Relaxed structures: P4/nmm ZrSiS(001) on P63mc AlN(10-10)

6 cells of ZrSiS(001) on 5 of AlN(10-10), with [110] along [0001]; the film is strained by +3.1% and −0.8% in the plane and −0.6% along its normal. The learned potential PET-MAD placed the film on the substrate, for up to three pairs of terminations. DFT then relaxed up to 6 Å on each side of the interface, with the rest of the substrate held and the rest of the film rigid, and the same atoms of each slab alone.

The interface (70 Al, 70 N, 24 S, 24 Si and 24 Zr atoms), relaxed in r2SCAN+rVV10:
212
Lattice="0 4.9718 0 -15.5079 0 0 0 0 48" pbc="T T F"
N -12.408 3.088 7.258
N -9.306 3.088 7.258
N -6.205 3.088 7.258
N -3.103 3.088 7.258
N -0.002 3.088 7.258
Al -12.409 4.838 7.454
Al -9.308 4.838 7.454
Al -6.206 4.838 7.454
Al -3.104 4.838 7.454
Al -0.003 4.838 7.454
Al -13.958 2.504 8.024
Al -10.856 2.504 8.024
Al -7.755 2.504 8.024
Al -4.653 2.504 8.024
Al -1.552 2.504 8.024
N -13.96 0.605 8.088
N -10.858 0.605 8.088
N -7.757 0.605 8.088
N -4.655 0.605 8.088
N -1.553 0.605 8.088
N -13.958 3.065 9.898
N -10.857 3.065 9.898
N -7.755 3.065 9.898
N -4.654 3.065 9.898
N -1.552 3.065 9.898
Al -13.958 4.949 9.934
Al -10.857 4.949 9.934
Al -7.755 4.949 9.934
Al -4.654 4.949 9.934
Al -1.552 4.949 9.934
N -12.408 0.586 10.784
N -9.306 0.586 10.784
N -6.205 0.586 10.784
N -3.103 0.586 10.784
N -0.002 0.586 10.784
Al -12.407 2.49 10.78
Al -9.306 2.49 10.78
Al -6.204 2.49 10.78
Al -3.103 2.49 10.78
Al -0.001 2.49 10.78
N -12.406 3.066 12.578
N -9.305 3.066 12.578
N -6.203 3.066 12.578
N -3.102 3.066 12.578
N 0 3.066 12.578
Al -12.406 4.963 12.578
Al -9.305 4.963 12.578
Al -6.203 4.963 12.578
Al -3.102 4.963 12.578
Al 0 4.963 12.578
N -13.957 0.58 13.474
N -10.855 0.58 13.474
N -7.754 0.58 13.474
N -4.652 0.58 13.474
N -1.551 0.58 13.474
Al -13.957 2.478 13.474
Al -10.855 2.478 13.474
Al -7.754 2.478 13.474
Al -4.652 2.478 13.474
Al -1.551 2.478 13.474
N -13.957 3.066 15.264
N -10.855 3.066 15.264
N -7.754 3.066 15.264
N -4.652 3.066 15.264
N -1.551 3.066 15.264
Al -13.957 4.963 15.264
Al -10.855 4.963 15.264
Al -7.754 4.963 15.264
Al -4.652 4.963 15.264
Al -1.551 4.963 15.264
N -12.406 0.58 16.16
N -9.305 0.58 16.16
N -6.203 0.58 16.16
N -3.102 0.58 16.16
N 0 0.58 16.16
Al -12.406 2.478 16.16
Al -9.305 2.478 16.16
Al -6.203 2.478 16.16
Al -3.102 2.478 16.16
Al 0 2.478 16.16
N -12.406 3.066 17.951
N -9.305 3.066 17.951
N -6.203 3.066 17.951
N -3.102 3.066 17.951
N 0 3.066 17.951
Al -12.406 4.963 17.951
Al -9.305 4.963 17.951
Al -6.203 4.963 17.951
Al -3.102 4.963 17.951
Al 0 4.963 17.951
N -13.957 0.58 18.846
N -10.855 0.58 18.846
N -7.754 0.58 18.846
N -4.652 0.58 18.846
N -1.551 0.58 18.846
Al -13.957 2.478 18.846
Al -10.855 2.478 18.846
Al -7.754 2.478 18.846
Al -4.652 2.478 18.846
Al -1.551 2.478 18.846
Al -13.938 0.003 20.648
Al -10.875 0.003 20.648
Al -7.748 0.006 20.649
Al -4.652 0.002 20.636
Al -1.557 0.006 20.648
N -13.931 3.074 20.644
N -10.882 3.074 20.644
N -7.746 3.072 20.643
N -4.652 3.078 20.632
N -1.56 3.072 20.643
N -15.497 0.592 21.489
N -9.316 0.592 21.49
N -6.183 0.588 21.532
N -3.122 0.588 21.533
Al -15.489 2.475 21.475
Al -9.324 2.475 21.476
Al -6.185 2.476 21.509
Al -3.119 2.475 21.51
N -12.406 0.58 21.583
Al -12.406 2.474 21.578
Al -15.49 0.03 23.321
Al -9.324 0.03 23.323
N -15.492 3.116 23.268
N -9.322 3.116 23.27
N -6.171 3.106 23.343
N -3.134 3.106 23.346
Al -6.172 0.031 23.384
Al -3.133 0.032 23.386
Al -12.406 0.029 23.46
N -12.406 3.087 23.457
Al -7.767 2.406 23.888
Al -1.538 2.405 23.89
N -1.542 0.65 24.026
N -7.762 0.65 24.024
Al -14.015 2.413 24.141
Al -10.799 2.413 24.145
N -14 0.614 24.198
N -10.813 0.613 24.203
Al -4.653 2.413 24.181
N -4.653 0.597 24.289
S -14.92 2.857 26.508
S -9.918 2.857 26.51
S -4.664 2.873 26.544
S -7.264 0.322 26.72
S -2.067 0.323 26.721
S -12.419 0.362 26.736
Zr -14.963 0.366 27.512
Zr -9.877 0.366 27.51
Zr -4.664 0.374 27.452
Zr -7.256 2.845 27.589
Zr -2.075 2.845 27.589
Zr -12.42 2.853 27.601
Si -13.717 1.605 29.709
Si -11.122 1.605 29.709
Si -8.556 1.603 29.693
Si -5.944 1.602 29.686
Si -3.387 1.602 29.686
Si -0.776 1.604 29.694
Si -13.721 4.096 29.709
Si -11.118 4.096 29.709
Si -8.556 4.091 29.693
Si -5.944 4.093 29.686
Si -3.387 4.093 29.687
Si -0.775 4.091 29.694
Zr -12.419 0.36 31.877
Zr -7.25 0.36 31.877
Zr -2.081 0.36 31.877
Zr -15.004 2.846 31.877
Zr -9.835 2.846 31.877
Zr -4.665 2.846 31.877
S -15.005 0.36 32.749
S -9.836 0.36 32.749
S -4.667 0.36 32.749
S -12.421 2.846 32.749
S -7.252 2.846 32.749
S -2.082 2.846 32.749
S -12.418 0.36 34.717
S -7.249 0.36 34.717
S -2.08 0.36 34.717
S -15.003 2.846 34.717
S -9.834 2.846 34.717
S -4.665 2.846 34.717
Zr -15.002 0.359 35.589
Zr -9.833 0.359 35.589
Zr -4.664 0.359 35.589
Zr -12.418 2.845 35.589
Zr -7.248 2.845 35.589
Zr -2.079 2.845 35.589
Si -13.712 1.603 37.741
Si -11.125 1.601 37.741
Si -8.543 1.603 37.741
Si -5.956 1.601 37.741
Si -3.374 1.603 37.741
Si -0.787 1.601 37.741
Si -13.71 4.087 37.741
Si -11.128 4.089 37.741
Si -8.54 4.087 37.741
Si -5.958 4.089 37.741
Si -3.371 4.087 37.741
Si -0.789 4.089 37.741
Zr -12.418 0.361 39.892
Zr -7.249 0.361 39.892
Zr -2.08 0.361 39.892
Zr -15.003 2.847 39.892
Zr -9.834 2.847 39.892
Zr -4.665 2.847 39.892
S -15.005 0.36 40.828
S -9.835 0.36 40.828
S -4.666 0.36 40.828
S -12.42 2.846 40.828
S -7.251 2.846 40.828
S -2.081 2.846 40.828

The strained slab of P4/nmm ZrSiS(001) alone (24 S, 24 Si and 24 Zr atoms), relaxed in r2SCAN+rVV10:
72
Lattice="0 4.9718 0 -15.5079 0 0 0 0 28" pbc="T T F"
S -12.421 0.401 6.857
S -7.251 0.401 6.856
S -2.082 0.401 6.856
S -15.005 2.887 6.856
S -9.836 2.887 6.856
S -4.667 2.887 6.857
Zr -15.005 0.401 7.819
Zr -9.836 0.401 7.819
Zr -4.667 0.401 7.819
Zr -12.421 2.887 7.819
Zr -7.251 2.887 7.819
Zr -2.082 2.887 7.819
Si -13.713 1.643 9.97
Si -11.128 1.643 9.97
Si -8.543 1.643 9.97
Si -5.959 1.643 9.97
Si -3.374 1.643 9.97
Si -0.79 1.643 9.97
Si -13.713 4.129 9.97
Si -11.128 4.129 9.97
Si -8.544 4.129 9.97
Si -5.959 4.129 9.97
Si -3.374 4.129 9.97
Si -0.789 4.129 9.97
Zr -12.42 0.4 12.15
Zr -7.251 0.4 12.15
Zr -2.082 0.4 12.15
Zr -15.005 2.886 12.15
Zr -9.836 2.886 12.15
Zr -4.666 2.886 12.15
S -15.006 0.4 13.022
S -9.837 0.4 13.022
S -4.668 0.4 13.022
S -12.422 2.886 13.022
S -7.252 2.886 13.022
S -2.083 2.886 13.022
S -12.419 0.4 14.99
S -7.25 0.4 14.99
S -2.081 0.4 14.99
S -15.004 2.885 14.99
S -9.835 2.885 14.99
S -4.665 2.885 14.99
Zr -15.003 0.399 15.862
Zr -9.834 0.399 15.862
Zr -4.665 0.399 15.862
Zr -12.419 2.885 15.862
Zr -7.249 2.885 15.862
Zr -2.08 2.885 15.862
Si -13.713 1.643 18.014
Si -11.126 1.641 18.014
Si -8.544 1.643 18.014
Si -5.957 1.641 18.014
Si -3.375 1.643 18.014
Si -0.787 1.641 18.014
Si -13.711 4.127 18.014
Si -11.129 4.129 18.014
Si -8.541 4.127 18.014
Si -5.959 4.129 18.014
Si -3.372 4.127 18.014
Si -0.79 4.129 18.014
Zr -12.419 0.401 20.165
Zr -7.25 0.401 20.165
Zr -2.081 0.401 20.165
Zr -15.004 2.886 20.165
Zr -9.835 2.886 20.165
Zr -4.665 2.886 20.165
S -15.005 0.4 21.101
S -9.836 0.4 21.101
S -4.667 0.4 21.101
S -12.421 2.886 21.101
S -7.252 2.886 21.101
S -2.082 2.886 21.101
